Relaxed surfaces of VTaO4 (P2/c)

Miller indices refer to the conventional cell with roughly a = 4.6 Å, b = 5.6 Å, c = 5.0 Å, beta = 90.6°. A slab's termination, or an adsorbate's site, needn't be the most stable one. Unless it was free, the lattice is the bulk crystal's, which may come from another functional.

A (11-1) slab (64 O, 16 Ta and 16 V atoms), relaxed in r2SCAN+rVV10:
96
Lattice="7.5129 0 0 0.5853 12.0087 0 0 0 25.9738" pbc="T T F"
O 5.505 5.207 7.546
O 2.042 11.211 7.546
O 6.588 2.85 7.834
O 3.124 8.854 7.834
O 2.682 5.973 7.876
O 6.731 11.977 7.876
V 5.256 1.607 8.355
O 3.809 3.142 8.427
V 1.792 7.611 8.355
O 7.859 9.146 8.427
O 3.526 0.513 8.55
Ta 7.069 4.526 8.574
O 7.575 6.517 8.55
Ta 3.605 10.531 8.574
Ta 4.029 5.055 8.714
Ta 0.565 11.059 8.714
V 2.278 1.995 9.002
V 6.327 7.999 9.002
O 1.245 3.736 9.227
O 5.294 9.74 9.227
O 0.723 0.899 9.529
O 4.772 6.903 9.529
O 5.91 4.459 9.998
O 2.446 10.463 9.999
O 5.596 1.551 10.324
O 2.132 7.555 10.324
O 3.271 5.121 10.599
O 7.32 11.125 10.599
O 2.85 2.239 10.853
O 6.899 8.243 10.853
V 1.815 3.954 11.194
V 5.864 9.958 11.194
Ta 7.37 0.991 11.312
Ta 3.906 6.996 11.312
O 0.493 5.514 11.43
O 4.542 11.518 11.43
O 0.185 2.852 11.591
O 4.234 8.857 11.591
Ta 4.276 1.355 11.764
Ta 0.812 7.359 11.764
V 6.389 4.407 11.901
V 2.925 10.412 11.901
O 1.284 0.128 12.221
O 5.334 6.133 12.221
O 4.879 3.278 12.449
O 1.415 9.282 12.449
O 6.041 0.841 12.775
O 2.577 6.846 12.775
O 2.226 3.928 13.199
O 6.275 9.932 13.199
O 3.388 1.491 13.525
O 7.438 7.496 13.525
O 6.983 4.641 13.753
O 3.519 10.645 13.753
V 1.879 0.362 14.073
V 5.928 6.366 14.073
Ta 3.992 3.414 14.21
Ta 0.528 9.419 14.21
O 0.57 1.917 14.383
O 4.619 7.921 14.383
O 4.31 5.26 14.544
O 0.846 11.264 14.544
Ta 0.898 3.778 14.662
Ta 4.947 9.782 14.662
V 6.453 0.815 14.78
V 2.989 6.82 14.78
O 5.417 2.53 15.121
O 1.953 8.535 15.121
O 1.533 5.653 15.375
O 5.582 11.657 15.375
O 2.671 3.218 15.65
O 6.72 9.223 15.65
O 2.358 0.31 15.975
O 6.407 6.315 15.975
O 7.545 3.87 16.445
O 4.081 9.875 16.445
O 7.022 1.034 16.747
O 3.559 7.038 16.747
V 5.989 2.774 16.972
V 2.526 8.779 16.972
Ta 0.774 5.719 17.26
Ta 4.823 11.723 17.26
Ta 1.198 0.243 17.4
O 4.741 4.256 17.424
Ta 5.248 6.247 17.4
O 1.277 10.261 17.424
O 4.458 1.627 17.547
O 0.994 7.632 17.547
V 3.011 3.163 17.619
V 7.061 9.167 17.619
O 1.679 1.92 18.14
O 2.122 4.801 18.098
O 5.729 7.924 18.14
O 6.171 10.805 18.098
O 6.811 5.567 18.427
O 3.347 11.571 18.428

A (110) slab (48 O, 12 Ta and 12 V atoms), relaxed in r2SCAN+rVV10:
72
Lattice="5.0386 0 0 -0.2522 14.482 0 0 0 24.7932" pbc="T T F"
O 1.45 1.661 7.098
O 0.895 5.146 7.084
O 1.324 8.902 7.098
O 0.769 12.388 7.084
V 1.244 7.016 7.666
V 1.118 14.257 7.666
Ta 0.991 3.38 7.786
Ta 0.866 10.621 7.786
O 2.931 6.516 8.243
O 2.805 13.757 8.242
O 4.333 2.981 8.309
O 4.207 10.222 8.309
O 0.447 0.118 9.354
O 1.926 3.7 9.371
O 0.321 7.359 9.354
O 1.8 10.941 9.372
Ta 3.664 6.497 9.952
Ta 3.537 13.738 9.952
V 3.682 2.971 10.106
V 3.557 10.212 10.106
O 2.909 1.166 10.224
O 4.494 4.819 10.226
O 2.783 8.407 10.224
O 4.368 12.06 10.226
O 0.393 2.414 11.027
O 2.005 6.056 10.964
O 0.267 9.655 11.027
O 1.879 13.297 10.964
Ta 1.266 0.74 11.235
V 1.171 4.269 11.166
Ta 1.14 7.981 11.235
V 1.045 11.51 11.166
O 4.526 7.08 11.816
O 4.399 14.321 11.816
O 2.91 3.463 11.881
O 2.784 10.704 11.881
O 2.128 0.826 12.912
O 2.002 8.067 12.913
O 0.387 4.45 12.977
O 0.261 11.691 12.977
V 3.867 0.02 13.627
Ta 3.773 3.549 13.558
V 3.741 7.261 13.627
Ta 3.647 10.79 13.558
O 4.645 1.875 13.766
O 2.908 5.474 13.83
O 4.519 9.115 13.766
O 2.782 12.715 13.83
O 2.13 3.123 14.569
O 0.419 6.71 14.568
O 2.004 10.364 14.57
O 0.292 13.951 14.567
V 1.356 1.318 14.687
V 1.23 8.559 14.687
Ta 1.249 5.033 14.842
Ta 1.123 12.274 14.841
O 3.113 0.589 15.422
O 4.592 4.171 15.439
O 2.986 7.83 15.422
O 4.465 11.412 15.439
O 0.706 1.308 16.484
O 0.579 8.548 16.484
O 1.982 5.014 16.551
O 1.856 12.255 16.551
Ta 4.048 0.909 17.007
Ta 3.921 8.15 17.007
V 3.669 4.514 17.127
V 3.542 11.755 17.127
O 3.589 2.628 17.696
O 4.017 6.383 17.709
O 3.462 9.869 17.696
O 3.891 13.624 17.709

A (011) slab (48 O, 12 Ta and 12 V atoms), relaxed in r2SCAN+rVV10:
72
Lattice="7.5129 0 0 -0.1691 9.2487 0 0 0 25.8647" pbc="T T F"
O 4.213 0.934 7.541
O 4.129 5.558 7.541
O 6.903 3.507 7.928
O 6.818 8.132 7.928
V 5.576 2.153 8.021
V 5.492 6.778 8.021
O 1.539 0.745 8.333
O 1.454 5.369 8.333
Ta 3.261 0.107 8.939
Ta 3.176 4.731 8.939
O 4.467 3.279 9.119
O 4.382 7.903 9.119
O 6.319 1.22 9.403
Ta 0.117 4.438 9.355
O 6.234 5.845 9.403
Ta 0.032 9.062 9.355
O 1.809 3.441 9.879
O 1.724 8.065 9.879
O 3.568 1.195 10.379
O 3.483 5.82 10.379
V 5.208 2.332 10.763
V 5.124 6.956 10.763
O 6.691 3.562 10.909
O 6.607 8.186 10.909
O 0.777 1.013 11.152
O 0.692 5.638 11.152
V 2.228 2.315 11.446
V 2.143 6.94 11.446
O 3.862 3.401 11.863
O 3.778 8.025 11.863
O 5.602 1.068 12.205
O 5.517 5.693 12.205
Ta 7.405 0.056 12.598
Ta 7.32 4.68 12.598
O 1.211 3.418 12.812
O 1.127 8.042 12.812
O 2.838 1.282 13.053
O 2.753 5.907 13.053
Ta 4.242 0.02 13.266
Ta 4.157 4.644 13.266
O 5.96 3.631 13.66
O 5.875 8.256 13.66
O 0.187 1.299 14.002
O 0.102 5.924 14.002
V 1.822 2.385 14.419
V 1.737 7.009 14.419
O 3.272 3.687 14.712
O 3.188 8.311 14.712
O 4.871 1.138 14.956
O 4.786 5.763 14.956
V 6.354 2.368 15.102
V 6.269 6.992 15.102
O 0.481 3.504 15.486
O 0.397 8.129 15.486
O 2.24 1.259 15.986
O 2.156 5.883 15.986
Ta 3.932 0.262 16.51
O 5.243 3.48 16.462
Ta 3.848 4.887 16.51
O 5.158 8.104 16.462
O 7.095 1.421 16.746
O 7.011 6.046 16.746
Ta 0.789 4.593 16.926
Ta 0.704 9.218 16.926
O 2.51 3.955 17.532
O 2.426 8.58 17.532
V 5.986 2.546 17.844
V 5.901 7.171 17.844
O 4.659 1.193 17.937
O 4.574 5.817 17.937
O 7.349 3.766 18.324
O 7.264 8.391 18.324
